Relaxed structures: R-3m NiCl2(0001) on R-3c Al2O3(0001)

7 cells of NiCl2(0001) on 4 of Al2O3(0001), with [5-4-10] along [1-210]; the film is strained by +4.2% and +4.2% in the plane and −4.6% along its normal. The learned potential PET-MAD placed the film on the substrate, for up to three pairs of terminations. DFT then relaxed up to 6 Å on each side of the interface, with the rest of the substrate held and the rest of the film rigid, and the same atoms of each slab alone.

The interface (64 Al, 56 Cl, 28 Ni and 96 O atoms), relaxed in r2SCAN+rVV10:
244
Lattice="9.4981 0 0 -4.7491 8.2256 0 0 0 50.4" pbc="T T F"
Al 0.001 2.742 6.613
Al 4.75 2.742 6.613
Al -2.374 6.855 6.613
Al 2.375 6.855 6.613
O 3.249 0.062 6.806
O 7.998 0.062 6.806
O 0.804 1.268 6.806
O 5.553 1.268 6.806
O 3.071 2.781 6.805
O 7.82 2.781 6.805
O 0.875 4.175 6.806
O 5.624 4.175 6.806
O -1.571 5.381 6.806
O 3.178 5.381 6.806
O 0.697 6.894 6.805
O 5.446 6.894 6.805
Al 2.375 1.37 7.689
Al 7.124 1.37 7.689
Al 0 5.483 7.689
Al 4.749 5.483 7.689
Al 0 0 7.952
Al 4.749 0 7.952
Al -2.374 4.112 7.952
Al 2.375 4.112 7.952
O 1.637 0.089 8.953
O 6.386 0.089 8.953
O 3.853 1.371 8.954
O 8.602 1.371 8.954
O 1.634 2.649 8.952
O 6.383 2.649 8.952
O -0.737 4.202 8.953
O 4.012 4.202 8.953
O 1.478 5.484 8.954
O 6.227 5.484 8.954
O -0.74 6.762 8.952
O 4.009 6.762 8.952
Al 0 2.741 9.828
Al 4.749 2.741 9.828
Al -2.375 6.854 9.828
Al 2.375 6.854 9.828
Al 2.374 1.371 10.284
Al 7.123 1.371 10.284
Al 0 5.484 10.284
Al 4.749 5.484 10.284
O 0.727 1.482 11.13
O 5.476 1.482 11.13
O -1.454 2.742 11.13
O 3.295 2.742 11.13
O 0.727 4.001 11.13
O 5.476 4.001 11.13
O -1.647 5.595 11.13
O 3.102 5.595 11.13
O -3.829 6.855 11.13
O 0.92 6.855 11.13
O -1.647 8.114 11.13
O 3.102 8.114 11.13
Al 0 0 11.968
Al 4.749 0 11.968
Al -2.375 4.113 11.968
Al 2.375 4.113 11.968
Al 0 2.742 12.451
Al 4.749 2.742 12.451
Al -2.375 6.855 12.451
Al 2.374 6.855 12.451
O 1.454 0 13.289
O 6.203 0 13.289
O -0.727 1.26 13.289
O 4.022 1.26 13.289
O 1.647 2.853 13.289
O 6.396 2.853 13.289
O -0.92 4.113 13.289
O 3.829 4.113 13.289
O -3.102 5.372 13.289
O 1.647 5.372 13.289
O -0.727 6.966 13.289
O 4.022 6.966 13.289
Al 2.374 1.371 14.127
Al 7.124 1.371 14.127
Al 0 5.484 14.127
Al 4.749 5.484 14.127
Al 0 0 14.609
Al 4.749 0 14.609
Al -2.375 4.113 14.609
Al 2.375 4.113 14.609
O 3.102 0.111 15.447
O 7.851 0.111 15.447
O 0.92 1.371 15.447
O 5.669 1.371 15.447
O 3.102 2.631 15.447
O 7.851 2.631 15.447
O 0.727 4.224 15.447
O 5.476 4.224 15.447
O -1.454 5.484 15.447
O 3.295 5.484 15.447
O 0.727 6.743 15.447
O 5.476 6.743 15.447
Al 0 2.742 16.285
Al 4.749 2.742 16.285
Al -2.375 6.855 16.285
Al 2.374 6.855 16.285
Al 2.374 1.371 16.768
Al 7.124 1.371 16.768
Al 0 5.484 16.768
Al 4.749 5.484 16.768
O -0.727 1.482 17.606
O 4.022 1.482 17.606
O 1.454 2.742 17.606
O 6.203 2.742 17.606
O -0.727 4.001 17.606
O 4.022 4.001 17.606
O -3.102 5.595 17.606
O 1.647 5.595 17.606
O -0.92 6.855 17.606
O 3.829 6.855 17.606
O -3.102 8.114 17.606
O 1.647 8.114 17.606
Al 4.746 0.001 18.446
Al -2.373 4.116 18.456
Al 2.376 4.113 18.457
Al 4.75 8.221 18.456
Al 0 2.74 18.905
Al 4.75 2.744 18.908
Al -2.375 6.854 18.923
Al 2.376 6.855 18.906
O 3.277 0.005 19.771
O 0.741 1.282 19.796
O 5.487 1.282 19.773
O -1.63 2.835 19.789
O 3.116 2.837 19.791
O 0.896 4.105 19.796
O 5.646 4.117 19.793
O -1.635 5.382 19.78
O 3.112 5.395 19.793
O 0.74 6.942 19.779
O 5.481 6.95 19.783
O 3.275 8.222 19.783
Al 2.379 1.357 20.791
Al 7.122 1.373 20.773
Al -0.008 5.487 20.787
Al 4.76 5.493 20.799
Al -0.007 8.219 21.031
Al -2.378 4.127 21.059
Al 2.379 4.113 21.058
Al -4.736 8.219 21.058
O 1.581 0.083 21.945
O 6.314 0.111 21.9
O 3.877 1.295 21.921
O 8.621 1.306 21.927
O 1.687 2.698 21.946
O 6.421 2.704 21.922
O -0.809 4.218 21.947
O 3.948 4.218 21.944
O 1.502 5.423 21.936
O -0.695 6.815 21.919
O 4.053 6.82 21.945
O 6.261 5.438 21.952
Al 0.002 2.74 22.061
Al 4.741 2.734 22.092
Al 2.369 6.865 22.07
Al -2.353 6.854 22.282
Cl 3.616 2.137 24.935
Cl 0.86 4.431 24.949
Cl -1.911 6.812 24.852
Cl 1.57 7.951 24.948
Cl 0.184 0.947 24.951
Cl 6.987 3.274 24.959
Cl 4.252 5.625 24.962
Ni 4.277 0.168 26.172
Ni 7.664 1.322 26.215
Ni 1.543 2.503 26.213
Ni 4.948 3.684 26.229
Ni -1.164 4.808 26.195
Ni 2.229 6.007 26.227
Ni -3.916 7.199 26.202
Cl 2.247 0.527 27.439
Cl 0.149 6.421 27.435
Cl 5.62 1.697 27.477
Cl -0.486 2.885 27.499
Cl 2.901 4.056 27.494
Cl 6.314 5.257 27.468
Cl 3.582 7.589 27.496
Cl 4.262 0.145 30.495
Cl 7.654 1.32 30.495
Cl 1.548 2.495 30.495
Cl 4.941 3.67 30.495
Cl -1.165 4.845 30.495
Cl 2.227 6.02 30.495
Cl -3.879 7.195 30.495
Ni 2.227 0.536 31.753
Ni 5.619 1.712 31.753
Ni -0.487 2.887 31.753
Ni 2.905 4.062 31.753
Ni 6.297 5.237 31.753
Ni 0.192 6.412 31.753
Ni 3.584 7.587 31.753
Cl 0.192 0.928 33.012
Cl 3.584 2.103 33.012
Cl 6.976 3.278 33.012
Cl 0.87 4.454 33.012
Cl 4.262 5.629 33.012
Cl -1.844 6.804 33.012
Cl 1.548 7.979 33.012
Cl 2.227 0.536 35.932
Cl 5.619 1.712 35.932
Cl -0.487 2.887 35.932
Cl 2.905 4.062 35.932
Cl 6.297 5.237 35.932
Cl 0.192 6.412 35.932
Cl 3.584 7.587 35.932
Ni 0.192 0.928 37.19
Ni 3.584 2.103 37.19
Ni 6.976 3.278 37.19
Ni 0.87 4.454 37.19
Ni 4.262 5.629 37.19
Ni -1.844 6.804 37.19
Ni 1.548 7.979 37.19
Cl 4.262 0.145 38.448
Cl 7.654 1.32 38.448
Cl 1.548 2.495 38.448
Cl 4.941 3.67 38.448
Cl -1.165 4.845 38.448
Cl 2.227 6.02 38.448
Cl -3.879 7.195 38.448
Cl 0.192 0.928 41.368
Cl 3.584 2.103 41.368
Cl 6.976 3.278 41.368
Cl 0.87 4.454 41.368
Cl 4.262 5.629 41.368
Cl -1.844 6.804 41.368
Cl 1.548 7.979 41.368
Ni 4.262 0.145 42.626
Ni 7.654 1.32 42.626
Ni 1.548 2.495 42.626
Ni 4.941 3.67 42.626
Ni -1.165 4.845 42.626
Ni 2.227 6.02 42.626
Ni -3.879 7.195 42.626
Cl 2.227 0.536 43.884
Cl 5.619 1.712 43.884
Cl -0.487 2.887 43.884
Cl 2.905 4.062 43.884
Cl 6.297 5.237 43.884
Cl 0.192 6.412 43.884
Cl 3.584 7.587 43.884

The strained slab of R-3m NiCl2(0001) alone (56 Cl and 28 Ni atoms), relaxed in r2SCAN+rVV10:
84
Lattice="9.4981 0 0 -4.7491 8.2256 0 0 0 32" pbc="T T F"
Cl 0.193 0.928 6.569
Cl 3.586 2.103 6.569
Cl 6.978 3.278 6.569
Cl 0.871 4.453 6.57
Cl 4.264 5.629 6.57
Cl -1.843 6.803 6.569
Cl 1.55 7.979 6.569
Ni 4.264 0.144 7.836
Ni 7.656 1.319 7.836
Ni 1.55 2.495 7.836
Ni 4.942 3.67 7.836
Ni -1.164 4.845 7.836
Ni 2.228 6.02 7.836
Ni -3.878 7.196 7.836
Cl 2.229 0.536 9.098
Cl 5.621 1.711 9.098
Cl -0.485 2.887 9.097
Cl 2.907 4.062 9.098
Cl 6.298 5.237 9.098
Cl 0.193 6.411 9.098
Cl 3.585 7.587 9.098
Cl 4.263 0.145 12.024
Cl 7.655 1.32 12.024
Cl 1.55 2.495 12.024
Cl 4.942 3.67 12.024
Cl -1.164 4.845 12.024
Cl 2.228 6.02 12.024
Cl -3.878 7.195 12.024
Ni 2.228 0.536 13.282
Ni 5.62 1.712 13.282
Ni -0.486 2.887 13.282
Ni 2.906 4.062 13.282
Ni 6.299 5.237 13.282
Ni 0.193 6.412 13.282
Ni 3.585 7.587 13.282
Cl 0.193 0.928 14.54
Cl 3.585 2.103 14.54
Cl 6.977 3.278 14.54
Cl 0.871 4.454 14.54
Cl 4.263 5.629 14.54
Cl -1.843 6.804 14.54
Cl 1.55 7.979 14.54
Cl 2.228 0.536 17.46
Cl 5.62 1.712 17.46
Cl -0.486 2.887 17.46
Cl 2.906 4.062 17.46
Cl 6.299 5.237 17.46
Cl 0.193 6.412 17.46
Cl 3.585 7.587 17.46
Ni 0.193 0.928 18.718
Ni 3.585 2.103 18.718
Ni 6.977 3.278 18.718
Ni 0.871 4.454 18.718
Ni 4.263 5.629 18.718
Ni -1.843 6.804 18.718
Ni 1.55 7.979 18.718
Cl 4.263 0.145 19.976
Cl 7.655 1.32 19.976
Cl 1.55 2.495 19.976
Cl 4.942 3.67 19.976
Cl -1.164 4.845 19.976
Cl 2.228 6.02 19.976
Cl -3.878 7.195 19.976
Cl 0.193 0.928 22.896
Cl 3.585 2.103 22.896
Cl 6.977 3.278 22.896
Cl 0.871 4.454 22.896
Cl 4.263 5.629 22.896
Cl -1.843 6.804 22.896
Cl 1.55 7.979 22.896
Ni 4.263 0.145 24.155
Ni 7.655 1.32 24.155
Ni 1.55 2.495 24.155
Ni 4.942 3.67 24.155
Ni -1.164 4.845 24.155
Ni 2.228 6.02 24.155
Ni -3.878 7.195 24.155
Cl 2.228 0.536 25.413
Cl 5.62 1.712 25.413
Cl -0.486 2.887 25.413
Cl 2.906 4.062 25.413
Cl 6.299 5.237 25.413
Cl 0.193 6.412 25.413
Cl 3.585 7.587 25.413
